Relaxed structures: Fm-3m LiCl(100) on I41/a CaZnF4(001)

2 cells of LiCl(100) on 1 of CaZnF4(001), with [010] along [100]; the film is strained by +3.1% and +3.1% in the plane and −1.8% along its normal. The learned potential PET-MAD placed the film on the substrate, for up to three pairs of terminations. DFT then relaxed up to 6 Å on each side of the interface, with the rest of the substrate held and the rest of the film rigid, and the same atoms of each slab alone.

The interface (7 Ca, 16 Cl, 28 F, 16 Li and 7 Zn atoms), relaxed in r2SCAN+rVV10:
74
Lattice="5.2394 0 0 0 5.2394 0 0 0 51.2" pbc="T T F"
F 1.107 1.304 6.833
F 4.13 3.938 6.834
Zn 5.238 0.001 7.64
Ca 2.618 2.621 7.841
F 3.884 0.942 8.682
F 1.35 4.298 8.685
F 1.386 1.712 9.593
F 3.85 3.537 9.592
Ca 2.618 0.003 10.496
Zn 5.237 2.623 10.552
F 4.291 1.244 11.503
F 0.95 3.996 11.503
F 1.665 1.271 12.269
F 3.575 3.968 12.269
Ca 0 0 13.267
Zn 2.62 2.62 13.267
F 3.968 1.665 14.266
F 1.271 3.575 14.266
F 1.271 0.955 14.999
F 3.968 4.285 14.999
Zn 2.62 0 15.997
Ca 0 2.62 15.997
F 3.575 1.348 16.996
F 1.665 3.891 16.996
F 0.955 1.348 17.729
F 4.285 3.891 17.729
Zn 0 0 18.727
Ca 2.62 2.62 18.727
F 3.891 0.955 19.726
F 1.348 4.285 19.726
F 1.389 1.671 20.509
F 3.895 3.581 20.455
Zn 0 2.637 21.445
Ca 2.645 5.231 21.478
F 4.397 1.173 22.369
F 1.011 3.939 22.443
F 3.678 3.889 23.187
F 1.773 1.255 23.345
Ca 0.037 5.21 24.119
Zn 2.686 2.625 24.329
F 4.282 1.779 25.031
F 1.719 4.097 25.092
Cl 1.759 1.647 26.795
Cl 4.394 4.369 26.832
Li 4.462 1.828 26.873
Li 1.866 4.375 26.903
Li 1.803 1.73 29.318
Cl 4.41 1.738 29.343
Li 4.426 4.376 29.328
Cl 1.794 4.335 29.351
Cl 1.796 1.731 31.831
Li 4.416 1.731 31.831
Li 1.796 4.351 31.831
Cl 4.416 4.351 31.831
Li 1.796 1.731 34.328
Cl 4.416 1.731 34.328
Cl 1.796 4.351 34.328
Li 4.416 4.351 34.328
Cl 1.796 1.731 36.824
Li 4.416 1.731 36.824
Li 1.796 4.351 36.824
Cl 4.416 4.351 36.824
Li 1.796 1.731 39.32
Cl 4.416 1.731 39.32
Cl 1.796 4.351 39.32
Li 4.416 4.351 39.32
Cl 1.795 1.729 41.789
Cl 4.415 4.349 41.789
Li 4.429 1.74 41.851
Li 1.809 4.36 41.851
Li 1.799 1.736 44.18
Li 4.419 4.356 44.18
Cl 4.418 1.73 44.354
Cl 1.798 4.35 44.354

The strained slab of Fm-3m LiCl(100) alone (16 Cl and 16 Li atoms), relaxed in r2SCAN+rVV10:
32
Lattice="5.2394 0 0 0 5.2394 0 0 0 30.72" pbc="T T F"
Cl 1.805 1.739 6.582
Cl 4.425 4.358 6.582
Li 4.424 1.741 6.756
Li 1.805 4.361 6.756
Li 1.805 1.741 9.086
Cl 4.426 1.74 9.147
Cl 1.806 4.359 9.147
Li 4.425 4.36 9.086
Cl 1.805 1.74 11.616
Li 4.425 1.74 11.616
Li 1.805 4.36 11.616
Cl 4.425 4.36 11.616
Li 1.805 1.74 14.112
Cl 4.425 1.74 14.112
Cl 1.805 4.36 14.112
Li 4.425 4.36 14.112
Cl 1.805 1.74 16.608
Li 4.425 1.74 16.608
Li 1.805 4.36 16.608
Cl 4.425 4.36 16.608
Li 1.805 1.74 19.104
Cl 4.425 1.74 19.104
Cl 1.805 4.36 19.104
Li 4.425 4.36 19.104
Cl 1.804 1.738 21.573
Li 4.438 1.749 21.635
Li 1.818 4.369 21.635
Cl 4.424 4.358 21.573
Li 1.808 1.746 23.964
Li 4.428 4.365 23.964
Cl 4.427 1.739 24.138
Cl 1.807 4.359 24.138
